Relaxed structures: P4/ncc Sr3SiO5(110) on Pnma YScO3(110)

1 cell of Sr3SiO5(110) on 2 of YScO3(110), with [1-10] along [1-10]; the film is strained by +0.4% and −0.2% in the plane and +0.0% along its normal. The learned potential PET-MAD placed the film on the substrate, for up to three pairs of terminations. DFT then relaxed up to 6 Å on each side of the interface, with the rest of the substrate held and the rest of the film rigid, and the same atoms of each slab alone.

The interface (176 O, 32 Sc, 16 Si, 48 Sr and 32 Y atoms), relaxed in r2SCAN+rVV10:
304
Lattice="0 9.7409 0 -10.8338 0 0 0 0 53.76" pbc="T T F"
Y -5.483 0.507 7.432
Y -0.066 0.507 7.432
O -9.964 8.279 7.519
O -4.547 8.279 7.519
O -7.563 0.289 7.599
O -2.146 0.289 7.599
O -6.138 2.626 7.933
O -0.722 2.626 7.933
Sc -7.951 2.087 8.6
Sc -2.534 2.087 8.6
Sc -10.744 6.872 8.63
Sc -5.327 6.872 8.63
O -9.735 0.922 9.189
O -4.318 0.922 9.189
Y -8.34 8.783 9.307
Y -2.923 8.783 9.307
O -8.781 3.748 9.386
O -3.364 3.748 9.386
O -6.263 5.413 9.713
O -0.846 5.413 9.713
O -9.17 6.723 9.765
O -3.753 6.723 9.765
O -6.172 8.279 9.826
O -0.755 8.279 9.826
Y -5.418 3.352 9.918
Y -0.001 3.352 9.918
O -7.097 1.365 10.257
O -1.68 1.365 10.257
Sc -8.068 5.18 10.687
Sc -2.651 5.18 10.687
Sc -5.417 0.304 10.904
Sc 0 0.304 10.904
O -9.188 8.969 11.406
O -3.771 8.969 11.406
O -10.143 2.084 11.729
O -4.726 2.084 11.729
Y -10.721 6.918 11.69
Y -5.304 6.918 11.69
O -7.08 3.736 11.908
O -1.664 3.736 11.908
O -9.735 4.944 12.018
O -4.318 4.944 12.018
O -7.421 6.603 12.213
O -2.004 6.603 12.213
Y -8.024 1.744 12.279
Y -2.607 1.744 12.279
O -6.468 9.477 12.551
O -1.051 9.477 12.551
Sc -5.417 3.511 13.108
Sc 0 3.511 13.108
Sc -8.125 8.382 13.108
Sc -2.708 8.382 13.108
O -9.809 7.305 13.688
O -4.392 7.305 13.688
O -8.827 0.429 14.001
O -3.41 0.429 14.001
Y -8.228 5.322 13.97
Y -2.811 5.322 13.97
O -6.442 2.051 14.218
O -1.025 2.051 14.218
O -9.151 3.296 14.312
O -3.734 3.296 14.312
O -6.119 4.917 14.529
O -0.702 4.917 14.529
Y -5.519 0.025 14.559
Y -0.103 0.025 14.559
O -7.1 7.782 14.842
O -1.683 7.782 14.842
Sc -8.125 1.835 15.422
Sc -2.708 1.835 15.422
Sc -5.417 6.705 15.422
Sc 0 6.705 15.422
O -9.151 5.629 16.002
O -3.734 5.629 16.002
Y -10.731 3.646 16.284
Y -5.314 3.646 16.284
O -10.132 8.494 16.315
O -4.715 8.494 16.315
O -7.1 0.374 16.532
O -1.683 0.374 16.532
O -9.809 1.619 16.626
O -4.392 1.619 16.626
O -7.423 3.241 16.843
O -2.006 3.241 16.843
Y -8.023 8.089 16.873
Y -2.606 8.089 16.873
O -6.442 6.106 17.156
O -1.025 6.106 17.156
Sc -5.417 0.159 17.736
Sc 0 0.159 17.736
Sc -8.125 5.029 17.736
Sc -2.708 5.029 17.736
O -9.809 3.952 18.316
O -4.392 3.952 18.316
Y -8.228 1.969 18.598
Y -2.811 1.969 18.598
O -8.827 6.817 18.629
O -3.41 6.817 18.629
O -6.442 8.439 18.846
O -1.025 8.439 18.846
O -9.151 9.684 18.94
O -3.734 9.684 18.94
O -6.119 1.565 19.157
O -0.702 1.565 19.157
Y -5.519 6.413 19.187
Y -0.103 6.413 19.187
O -7.1 4.43 19.47
O -1.683 4.43 19.47
Sc -5.417 3.353 20.05
Sc 0 3.353 20.05
Sc -8.125 8.223 20.05
Sc -2.708 8.223 20.05
O -9.174 2.305 20.622
O -3.748 2.298 20.632
Y -10.717 0.28 20.919
Y -5.322 0.268 20.932
O -10.1 5.139 20.988
O -4.707 5.119 20.951
O -7.063 6.765 21.145
O -1.608 6.77 21.148
O -9.774 8.004 21.301
O -4.364 7.997 21.25
O -1.999 9.648 21.417
O -7.472 9.673 21.386
Y -7.967 4.75 21.458
Y -2.599 4.779 21.517
O -6.532 2.796 21.721
O -1.097 2.84 21.768
Sc -8.161 1.667 22.286
Sc -2.712 1.653 22.288
Sc -10.797 6.557 22.415
Sc -5.372 6.541 22.46
O -9.859 0.717 22.928
O -4.391 0.686 22.901
Y -8.171 8.431 23.169
Y -2.773 8.384 23.152
O -6.48 5.016 23.372
O -3.532 6.246 23.389
O -3.413 3.343 23.494
O -8.826 3.381 23.547
O -0.982 5.068 23.574
O -9.1 6.374 23.724
O -6.108 7.975 23.677
Y -5.584 2.836 23.778
O -0.698 7.934 23.812
O -7.001 1.036 23.907
Y -0.213 2.871 23.874
O -1.577 1.055 24.005
Sc -2.707 4.814 24.642
Sc -7.999 4.865 24.587
Sc -5.412 9.449 24.917
Sc -10.79 9.61 24.892
O -3.434 9.101 25.074
O -8.836 9.205 25.068
Y -8.147 1.719 25.619
O -4.979 1.718 25.606
Sr -10.826 6.319 25.58
Y -2.886 1.591 25.694
O -10.268 1.8 25.729
O -1.605 3.497 25.735
O -6.925 3.642 25.688
O -3.443 5.534 26.447
O -5.871 8.277 26.528
O -0.317 8.419 26.575
Sr -5.805 5.889 26.707
O -8.683 5.749 26.955
Sr -2.725 8.065 26.985
Sr -8.274 8.283 27.046
O -7.487 0.891 27.543
O -3.497 0.57 27.606
Sr -0.18 3.448 28.088
Si -3.112 5.394 28.091
O -1.515 5.687 28.213
Sr -5.543 2.479 28.429
Si -8.17 5.54 28.566
O -7.022 4.407 28.693
O -4.018 6.659 28.667
O -3.709 4.08 28.795
Sr -5.446 8.771 28.918
Si -2.724 0.7 29.023
Si -8.276 0.889 28.978
O -1.661 1.891 29.046
O -7.345 6.926 28.957
Sr -0.048 7.543 28.978
O -9.17 9.283 29.129
O -9.211 2.173 29.193
O -1.994 9.009 29.317
O -9.456 5.342 29.534
O -7.056 0.786 30.049
O -3.922 0.938 30.098
Sr -5.478 5.576 30.491
Sr -0.065 0.85 30.613
Sr -2.88 3.103 31.121
Sr -8.188 3.278 31.135
O -5.713 3.247 31.246
Sr -8.113 8.144 31.243
O -5.301 8.085 31.246
O -0.433 3.274 31.321
O -10.687 7.918 31.297
Sr -2.843 8.142 31.441
Sr -10.832 5.526 31.83
Sr -5.53 0.875 31.896
O -1.773 0.53 32.382
O -9.187 1.014 32.38
O -3.766 5.383 32.378
O -7.197 5.905 32.376
O -3.767 2.04 33.392
O -9.186 4.37 33.401
O -1.773 6.915 33.403
O -7.193 9.246 33.396
Si -8.188 5.643 33.648
Si -2.773 5.644 33.65
Si -8.189 0.773 33.655
Si -2.771 0.773 33.655
Sr -0.073 2.584 33.654
Sr -5.47 3.832 33.654
Sr -5.491 7.455 33.653
Sr -0.054 8.703 33.652
O -7.189 2.044 33.901
O -1.778 4.376 33.91
O -9.186 6.908 33.912
O -3.771 9.242 33.902
O -9.183 0.514 34.926
O -1.78 1.032 34.928
O -7.19 5.401 34.922
O -3.77 5.886 34.925
Sr -5.481 0.774 35.467
Sr -0.065 5.645 35.463
O -10.599 3.202 36.093
Sr -8.128 3.228 36.087
O -5.183 3.204 36.093
Sr -2.712 3.227 36.096
Sr -8.249 8.063 36.096
O -5.778 8.085 36.094
Sr -2.833 8.064 36.087
O -0.363 8.085 36.092
Sr -0.064 0.773 36.719
Sr -5.481 5.644 36.723
O -3.766 0.513 37.258
O -7.197 1.035 37.256
O -1.773 5.4 37.262
O -9.187 5.885 37.26
O -1.773 2.045 38.283
O -7.193 4.375 38.276
O -3.767 6.911 38.272
O -9.186 9.24 38.281
Si -8.188 0.772 38.528
Si -2.773 0.774 38.53
Sr -5.491 2.585 38.533
Sr -0.054 3.833 38.532
Si -8.189 5.644 38.535
Si -2.771 5.643 38.535
Sr -0.073 7.455 38.534
Sr -5.47 8.702 38.534
O -9.186 2.038 38.792
O -3.771 4.372 38.782
O -7.189 6.915 38.781
O -1.778 9.247 38.791
O -7.19 0.53 39.802
O -3.77 1.015 39.805
O -9.183 5.384 39.806
O -1.78 5.903 39.808
Sr -0.065 0.774 40.343
Sr -5.481 5.644 40.347
Sr -8.266 3.167 40.931
O -10.703 8.141 40.905
Sr -2.708 8.094 40.911
O -5.814 3.163 41.011
Sr -2.809 3.231 41.032
O -0.292 3.171 40.958
Sr -8.146 8.064 41.009
O -5.171 8.092 40.992
Sr -5.468 0.747 41.609
Sr -0.063 5.63 41.634
O -3.84 5.406 42.066
O -7.059 5.907 42.097
O -9.196 0.894 42.237
O -1.783 0.577 42.344
O -1.882 6.96 42.979
O -8.979 4.318 43.1
O -9.258 6.931 43.103
O -3.819 2.132 43.279
Si -2.763 5.639 43.293
Si -8.188 5.747 43.285
Sr -0.097 8.579 43.267
O -7.075 9.253 43.258
Sr -10.828 2.722 43.421
Sr -5.588 3.939 43.369
O -1.771 4.342 43.363
Sr -5.39 7.386 43.408
Si -8.25 0.621 43.548
Si -2.838 0.831 43.566
O -3.917 9.366 43.772
O -7.375 1.959 43.947
O -7.273 5.688 44.628
O -3.729 5.654 44.599
O -9.291 0.205 44.746
O -1.942 1.164 44.919
Sr -5.571 0.84 45.166
Sr -3.027 3.518 45.496
Sr -8.005 3.649 45.644
O -5.332 2.978 45.794
O -10.283 3.002 45.94
Sr -10.826 0.959 46.332

The strained slab of P4/ncc Sr3SiO5(110) alone (80 O, 16 Si and 48 Sr atoms), relaxed in r2SCAN+rVV10:
144
Lattice="0 9.7409 0 -10.8338 0 0 0 0 33.6" pbc="T T F"
Sr -0.129 5.814 6.562
O -0.7 7.856 6.931
O -5.571 7.838 7.071
Sr -2.967 8.519 7.284
Sr -7.873 8.368 7.43
Sr -5.367 5.713 7.796
O -9.012 6.044 7.959
O -1.666 5.118 8.154
O -7.201 0.772 8.3
O -3.708 0.826 8.284
O -3.583 6.851 9.012
O -7.049 4.482 9.122
Si -8.115 5.701 9.312
Si -2.706 5.505 9.369
Sr -5.571 2.502 9.535
Sr -0.134 7.589 9.457
O -9.164 9.204 9.537
Si -8.181 0.77 9.601
Si -2.777 0.887 9.617
Sr -0.033 3.726 9.641
O -3.881 4.391 9.633
O -7.11 6.994 9.575
Sr -5.348 8.819 9.566
O -1.715 2.081 9.794
O -1.97 9.204 9.781
O -9.078 2.086 9.895
O -9.167 5.482 10.542
O -1.75 5.756 10.674
O -7.112 0.559 10.84
O -3.892 1.017 10.824
Sr -0.059 0.763 11.25
Sr -5.486 5.619 11.301
O -5.776 3.221 11.914
Sr -2.802 3.184 11.897
O -5.155 8.04 11.896
O -10.677 8.05 11.919
Sr -8.146 8.119 11.854
Sr -8.255 3.195 11.992
O -0.231 3.277 11.984
Sr -2.677 8.061 11.967
Sr -0.034 5.666 12.526
Sr -5.476 0.776 12.617
O -1.767 0.528 13.089
O -9.182 1.013 13.088
O -3.76 5.382 13.085
O -7.192 5.904 13.083
O -3.761 2.039 14.099
O -9.18 4.368 14.108
O -1.768 6.914 14.11
O -7.188 9.245 14.104
Si -8.184 0.772 14.362
Si -2.766 0.772 14.362
Sr -0.067 2.583 14.361
Sr -5.464 3.831 14.361
Si -8.183 5.642 14.356
Si -2.768 5.643 14.357
Sr -5.485 7.454 14.36
Sr -0.049 8.702 14.359
O -7.184 2.043 14.608
O -1.772 4.375 14.618
O -9.18 6.907 14.619
O -3.766 9.241 14.61
O -9.178 0.512 15.634
O -1.774 1.031 15.635
O -7.184 5.4 15.629
O -3.765 5.885 15.632
Sr -5.475 0.773 16.174
Sr -0.06 5.644 16.17
O -10.594 3.2 16.8
Sr -8.122 3.227 16.794
O -5.177 3.203 16.8
Sr -2.706 3.226 16.803
Sr -8.244 8.062 16.803
O -5.773 8.084 16.801
Sr -2.828 8.063 16.794
O -0.357 8.084 16.799
Sr -0.058 0.772 17.426
Sr -5.476 5.643 17.43
O -3.76 0.512 17.965
O -7.192 1.034 17.963
O -1.767 5.399 17.969
O -9.182 5.884 17.968
O -1.768 2.044 18.99
O -7.188 4.374 18.984
O -3.761 6.91 18.979
O -9.18 9.239 18.988
Si -8.183 0.771 19.236
Si -2.768 0.773 19.237
Sr -5.485 2.584 19.24
Sr -0.049 3.832 19.239
Si -8.184 5.642 19.242
Si -2.766 5.642 19.242
Sr -0.067 7.454 19.241
Sr -5.464 8.701 19.241
O -9.18 2.037 19.499
O -3.766 4.371 19.489
O -7.184 6.913 19.488
O -1.772 9.246 19.498
O -7.184 0.529 20.509
O -3.765 1.014 20.512
O -9.178 5.383 20.514
O -1.774 5.902 20.515
Sr -0.06 0.773 21.05
Sr -5.475 5.643 21.054
Sr -8.26 3.166 21.638
O -10.697 8.14 21.612
Sr -2.702 8.093 21.618
O -5.808 3.162 21.718
Sr -2.803 3.229 21.739
O -0.286 3.17 21.665
Sr -8.14 8.063 21.716
O -5.165 8.091 21.699
Sr -5.463 0.746 22.316
Sr -0.058 5.629 22.341
O -3.835 5.405 22.773
O -7.053 5.906 22.805
O -9.191 0.893 22.945
O -1.778 0.576 23.051
O -1.876 6.958 23.687
O -8.973 4.317 23.807
O -9.252 6.93 23.81
O -3.813 2.131 23.986
Si -2.757 5.638 24
Si -8.182 5.746 23.992
Sr -0.092 8.578 23.974
O -7.069 9.252 23.966
Sr -10.822 2.721 24.128
Sr -5.582 3.938 24.076
O -1.765 4.341 24.07
Sr -5.385 7.385 24.115
Si -8.244 0.62 24.256
Si -2.833 0.83 24.273
O -3.911 9.365 24.479
O -7.369 1.958 24.654
O -7.267 5.687 25.335
O -3.723 5.652 25.307
O -9.286 0.204 25.453
O -1.937 1.163 25.626
Sr -5.566 0.839 25.873
Sr -3.022 3.517 26.203
Sr -7.999 3.647 26.351
O -5.327 2.977 26.502
O -10.278 3.001 26.648
Sr -10.821 0.958 27.039

The interface (176 O, 32 Sc, 16 Si, 48 Sr and 32 Y atoms), relaxed in r2SCAN+rVV10:
304
Lattice="0 9.7409 0 -10.8338 0 0 0 0 51.84" pbc="T T F"
Y -5.483 0.507 6.657
Y -0.066 0.507 6.657
O -9.964 8.279 6.745
O -4.547 8.279 6.745
O -7.563 0.289 6.825
O -2.146 0.289 6.825
O -6.138 2.626 7.158
O -0.722 2.626 7.158
Sc -7.951 2.087 7.825
Sc -2.534 2.087 7.825
Sc -10.744 6.872 7.855
Sc -5.327 6.872 7.855
O -9.735 0.922 8.414
O -4.318 0.922 8.414
Y -8.34 8.783 8.533
Y -2.923 8.783 8.533
O -8.781 3.748 8.611
O -3.364 3.748 8.611
O -6.263 5.413 8.938
O -0.846 5.413 8.938
O -9.17 6.723 8.99
O -3.753 6.723 8.99
Y -5.418 3.352 9.143
Y -0.001 3.352 9.143
O -6.172 8.279 9.051
O -0.755 8.279 9.051
O -7.097 1.365 9.482
O -1.68 1.365 9.482
Sc -8.068 5.18 9.912
Sc -2.651 5.18 9.912
Sc -5.417 0.304 10.13
Sc 0 0.304 10.13
O -9.188 8.969 10.631
O -3.771 8.969 10.631
Y -10.721 6.918 10.916
Y -5.304 6.918 10.916
O -10.143 2.084 10.955
O -4.726 2.084 10.955
O -7.08 3.736 11.133
O -1.664 3.736 11.133
O -9.735 4.944 11.243
O -4.318 4.944 11.243
O -7.421 6.603 11.439
O -2.004 6.603 11.439
Y -8.024 1.744 11.504
Y -2.607 1.744 11.504
O -6.468 9.477 11.776
O -1.051 9.477 11.776
Sc -5.417 3.511 12.333
Sc 0 3.511 12.333
Sc -8.125 8.382 12.333
Sc -2.708 8.382 12.333
O -9.809 7.305 12.913
O -4.392 7.305 12.913
O -8.827 0.429 13.226
O -3.41 0.429 13.226
Y -8.228 5.322 13.195
Y -2.811 5.322 13.195
O -6.442 2.051 13.443
O -1.025 2.051 13.443
O -9.151 3.296 13.537
O -3.734 3.296 13.537
Y -5.519 0.025 13.785
Y -0.103 0.025 13.785
O -6.119 4.917 13.754
O -0.702 4.917 13.754
O -7.1 7.782 14.067
O -1.683 7.782 14.067
Sc -8.125 1.835 14.647
Sc -2.708 1.835 14.647
Sc -5.417 6.705 14.647
Sc 0 6.705 14.647
O -9.151 5.629 15.227
O -3.734 5.629 15.227
Y -10.731 3.646 15.509
Y -5.314 3.646 15.509
O -10.132 8.494 15.54
O -4.715 8.494 15.54
O -7.1 0.374 15.757
O -1.683 0.374 15.757
O -9.809 1.619 15.851
O -4.392 1.619 15.851
O -7.423 3.241 16.068
O -2.006 3.241 16.068
Y -8.023 8.089 16.099
Y -2.606 8.089 16.099
O -6.442 6.106 16.381
O -1.025 6.106 16.381
Sc -5.417 0.159 16.961
Sc 0 0.159 16.961
Sc -8.125 5.029 16.961
Sc -2.708 5.029 16.961
O -9.809 3.952 17.541
O -4.392 3.952 17.541
Y -8.228 1.969 17.823
Y -2.811 1.969 17.823
O -8.827 6.817 17.854
O -3.41 6.817 17.854
O -6.442 8.439 18.071
O -1.025 8.439 18.071
O -9.151 9.684 18.165
O -3.734 9.684 18.165
O -6.119 1.565 18.382
O -0.702 1.565 18.382
Y -5.519 6.413 18.413
Y -0.103 6.413 18.413
O -7.1 4.43 18.695
O -1.683 4.43 18.695
Sc -5.417 3.353 19.275
Sc 0 3.353 19.275
Sc -8.125 8.223 19.275
Sc -2.708 8.223 19.275
O -9.189 2.234 19.817
O -3.774 2.245 19.877
Y -10.718 0.224 20.043
Y -5.311 0.252 20.096
O -10.124 5.134 20.16
O -4.719 5.102 20.197
O -1.607 6.813 20.348
O -7.039 6.796 20.433
O -9.795 7.979 20.433
O -4.364 7.981 20.487
O -7.426 9.632 20.629
Y -8.003 4.793 20.708
O -2 9.66 20.674
Y -2.565 4.851 20.763
O -6.479 2.731 20.996
O -1.168 2.868 20.97
Sc -8.139 1.657 21.502
Sc -2.712 1.665 21.53
Sc -10.769 6.547 21.63
Sc -5.362 6.453 21.746
O -9.829 0.631 22.022
O -4.361 0.577 22.13
O -8.943 3.438 22.38
Y -8.048 8.337 22.439
Y -2.715 8.314 22.394
O -1.05 5.118 22.617
O -3.492 6.226 22.558
O -6.475 4.969 22.726
O -9.033 6.301 22.703
Y -0.219 3.06 22.967
O -3.459 3.248 22.999
O -0.664 8.01 23.022
Y -5.695 2.837 23.132
O -6.032 7.852 23.111
O -7.037 0.826 23.18
O -1.556 1.17 23.249
Sc -10.658 0.082 23.686
Sc -8.212 4.677 23.754
Sc -5.212 9.576 23.76
Sc -2.718 4.901 23.976
O -9.039 8.854 24.355
O -3.373 9.011 24.425
O -7.225 3.199 24.696
O -9.938 1.659 24.771
O -1.333 3.629 24.815
O -4.97 1.486 24.918
Y -2.814 1.825 24.934
Sr -10.398 6.941 24.911
Y -7.833 1.03 25.262
O -8.936 5.269 25.584
O -3.8 5.407 25.575
Sr -6.343 5.244 25.964
Sr -3.587 7.66 26.32
Sr -10.114 3.321 26.383
O -7.324 8.92 26.625
O -0.589 7.755 26.958
O -2.449 2.363 27.072
O -5.715 3.401 27.315
O -8.085 1.946 27.477
O -5.656 6.933 27.587
Si -6.731 8.145 27.933
Sr -3.792 4.72 28.054
Si -7.019 3.005 28.196
O -0.648 4.111 28.281
Sr -9.753 5.996 28.325
Si -1.463 7.928 28.335
O -2.608 9.088 28.255
Sr -9.497 9.642 28.257
Sr -4.35 1.204 28.361
Si -1.511 2.718 28.365
O -7.97 4.309 28.526
O -0.401 1.575 28.645
O -2.349 6.581 28.619
O -5.883 9.193 28.828
O -7.99 7.6 28.878
O -0.368 8.149 29.517
O -6.342 2.464 29.581
O -2.609 2.933 29.561
Sr -4.207 7.809 30.01
Sr -9.587 2.914 30.075
Sr -6.994 5.349 30.627
O -4.527 5.315 30.558
O -9.246 0.469 30.654
Sr -1.523 0.496 30.706
Sr -1.561 5.294 30.7
O -9.881 5.44 30.691
Sr -6.816 0.468 30.846
O -3.98 0.542 30.782
Sr -4.31 2.941 31.308
Sr -9.609 7.846 31.313
O -0.508 2.688 31.867
O -7.922 3.172 31.869
O -2.498 7.537 31.863
O -5.929 8.059 31.865
O -5.928 1.662 32.879
O -2.502 4.197 32.883
O -7.922 6.527 32.889
O -0.509 9.073 32.888
Sr -9.622 1.118 33.14
Si -6.924 2.929 33.142
Si -1.506 2.929 33.142
Sr -9.641 4.74 33.139
Sr -4.204 5.987 33.139
Si -6.922 7.798 33.136
Si -1.507 7.8 33.135
Sr -4.225 9.611 33.14
O -2.506 1.658 33.388
O -5.924 4.2 33.389
O -0.509 6.534 33.399
O -7.917 9.066 33.397
O -7.915 2.67 34.415
O -0.512 3.188 34.413
O -5.925 7.557 34.411
O -2.505 8.042 34.409
Sr -9.63 7.798 34.949
Sr -4.214 2.928 34.954
O -9.93 0.5 35.579
Sr -6.984 0.475 35.583
O -4.512 0.498 35.58
Sr -1.567 0.474 35.574
O -9.332 5.357 35.578
Sr -6.862 5.379 35.574
O -3.917 5.358 35.58
Sr -1.445 5.38 35.583
Sr -9.631 2.928 36.206
Sr -4.213 7.798 36.209
O -2.498 2.667 36.742
O -5.929 3.189 36.745
O -0.508 7.558 36.747
O -7.922 8.043 36.748
O -7.922 1.657 37.769
O -0.509 4.203 37.768
O -5.928 6.532 37.759
O -2.502 9.067 37.763
Sr -4.204 1.117 38.019
Si -6.922 2.928 38.017
Si -1.507 2.93 38.015
Sr -4.225 4.74 38.02
Sr -9.622 5.988 38.02
Si -6.924 7.799 38.022
Si -1.506 7.799 38.022
Sr -9.641 9.61 38.019
O -0.509 1.664 38.279
O -7.917 4.196 38.277
O -2.506 6.528 38.268
O -5.924 9.071 38.269
O -5.925 2.687 39.291
O -2.505 3.171 39.289
O -7.915 7.54 39.295
O -0.512 8.059 39.293
Sr -9.63 2.928 39.83
Sr -4.214 7.799 39.834
O -3.954 0.421 40.431
O -9.372 0.565 40.423
Sr -1.579 5.344 40.438
Sr -6.99 5.367 40.447
Sr -6.895 0.441 40.455
Sr -1.478 0.547 40.459
O -9.922 5.358 40.466
O -4.495 5.372 40.465
Sr -4.25 2.884 41.089
Sr -9.669 7.835 41.088
O -0.429 2.854 41.722
O -7.867 3.312 41.659
O -2.436 7.411 41.661
O -5.824 7.865 41.746
O -6.046 1.523 42.538
O -0.622 9.212 42.549
O -2.514 4.277 42.675
O -7.935 6.447 42.661
O -2.658 1.72 42.83
Sr -9.675 4.687 42.8
Sr -4.246 6.035 42.801
O -8.068 9.01 42.791
Si -6.856 2.916 42.896
Si -1.575 2.953 42.885
Si -6.995 7.771 42.881
Si -1.434 7.817 42.901
Sr -9.611 1.154 42.951
Sr -4.208 9.578 42.984
O -5.656 4.017 43.12
O -0.23 6.72 43.135
O -7.821 2.638 44.166
O -2.398 8.103 44.17
O -0.851 2.838 44.324
O -6.324 7.884 44.347
Sr -3.99 3.046 44.666
Sr -9.372 7.669 44.664
Sr -6.861 0.522 45.009
Sr -1.378 0.467 44.996
O -4.536 0.997 45.191
O -9.884 9.734 45.183

The strained slab of P4/ncc Sr3SiO5(110) alone (80 O, 16 Si and 48 Sr atoms), relaxed in r2SCAN+rVV10:
144
Lattice="0 9.7409 0 -10.8338 0 0 0 0 33.6" pbc="T T F"
O -9.251 4.855 7.182
O -4.092 5.862 7.222
Sr -6.92 5.314 7.371
Sr -1.756 5.388 7.413
Sr -9.817 2.824 7.743
Sr -4.553 7.96 7.729
O -7.413 7.71 7.995
O -2.307 3.039 8.114
O -6.027 3.178 8.222
O -0.647 7.479 8.179
O -2.815 8.874 9.216
O -8.19 1.819 9.299
Sr -9.649 6.017 9.351
Si -6.992 2.93 9.499
Si -1.472 2.917 9.494
O -0.371 4.139 9.488
Sr -4.27 4.694 9.486
Si -6.857 7.83 9.509
Si -1.607 7.779 9.453
Sr -4.164 1.188 9.602
Sr -9.63 9.574 9.61
O -0.535 1.587 9.669
O -5.808 6.582 9.683
O -5.921 9.154 9.746
O -7.811 4.319 9.838
O -2.415 6.382 9.812
O -8.081 7.747 10.591
O -5.977 2.562 10.742
O -2.556 3.032 10.718
O -0.615 8.194 10.698
Sr -9.61 2.993 11.298
Sr -4.179 7.768 11.3
O -9.387 0.486 11.919
Sr -6.871 0.494 11.941
O -3.929 0.509 11.921
Sr -1.567 5.299 11.921
O -9.907 5.432 11.932
Sr -6.962 5.431 11.92
Sr -1.44 0.533 11.954
O -4.465 5.292 11.972
Sr -9.689 7.784 12.539
Sr -4.245 2.934 12.584
O -0.511 2.691 13.093
O -7.925 3.175 13.095
O -2.501 7.54 13.089
O -5.932 8.062 13.091
O -5.931 1.665 14.105
O -2.505 4.2 14.109
O -7.925 6.53 14.116
O -0.512 9.076 14.114
Sr -9.625 1.121 14.366
Si -6.927 2.932 14.368
Si -1.509 2.932 14.368
Sr -9.644 4.743 14.365
Sr -4.207 5.99 14.365
Si -6.925 7.802 14.363
Si -1.51 7.803 14.361
Sr -4.228 9.614 14.366
O -2.509 1.661 14.614
O -5.927 4.203 14.615
O -0.512 6.537 14.625
O -7.92 9.07 14.623
O -7.918 2.673 15.641
O -0.515 3.191 15.639
O -5.928 7.56 15.637
O -2.508 8.045 15.635
Sr -4.217 2.931 16.18
Sr -9.633 7.801 16.175
O -9.933 0.503 16.805
Sr -6.987 0.478 16.809
O -4.515 0.501 16.806
Sr -1.57 0.477 16.8
O -9.335 5.361 16.804
Sr -6.865 5.382 16.8
O -3.92 5.361 16.806
Sr -1.448 5.383 16.809
Sr -9.634 2.932 17.432
Sr -4.217 7.801 17.436
O -2.501 2.67 17.969
O -5.932 3.192 17.971
O -0.511 7.561 17.973
O -7.925 8.046 17.975
O -7.925 1.66 18.995
O -0.512 4.206 18.994
O -5.931 6.535 18.985
O -2.505 9.07 18.989
Sr -4.207 1.12 19.245
Si -6.925 2.931 19.243
Si -1.51 2.933 19.241
Sr -4.228 4.744 19.246
Sr -9.625 5.991 19.246
Si -6.927 7.803 19.248
Si -1.509 7.802 19.248
Sr -9.644 9.613 19.245
O -0.512 1.667 19.505
O -7.92 4.199 19.503
O -2.509 6.531 19.494
O -5.927 9.074 19.495
O -5.928 2.69 20.517
O -2.508 3.175 20.515
O -7.918 7.543 20.521
O -0.515 8.062 20.519
Sr -9.633 2.931 21.055
Sr -4.217 7.802 21.06
O -9.375 0.568 21.649
Sr -6.898 0.444 21.681
O -3.957 0.424 21.657
Sr -1.481 0.55 21.685
Sr -1.582 5.347 21.664
O -9.925 5.361 21.692
Sr -6.993 5.371 21.673
O -4.498 5.375 21.691
Sr -4.253 2.887 22.315
Sr -9.672 7.838 22.314
O -0.432 2.857 22.948
O -7.87 3.315 22.885
O -2.439 7.414 22.887
O -5.827 7.868 22.972
O -6.049 1.527 23.765
O -0.625 9.215 23.775
O -2.517 4.28 23.901
O -7.938 6.451 23.887
Sr -9.678 4.691 24.026
Sr -4.249 6.038 24.027
O -8.072 9.013 24.017
O -2.661 1.723 24.056
Si -6.859 2.919 24.122
Si -1.578 2.956 24.111
Si -6.998 7.774 24.107
Si -1.437 7.82 24.127
Sr -9.614 1.157 24.177
Sr -4.211 9.581 24.21
O -5.659 4.02 24.346
O -0.233 6.723 24.361
O -7.824 2.641 25.392
O -2.401 8.106 25.396
O -0.854 2.841 25.55
O -6.328 7.887 25.573
Sr -3.993 3.049 25.892
Sr -9.375 7.672 25.89
Sr -6.864 0.525 26.235
Sr -1.381 0.47 26.222
O -4.539 1 26.417
O -9.887 9.737 26.409
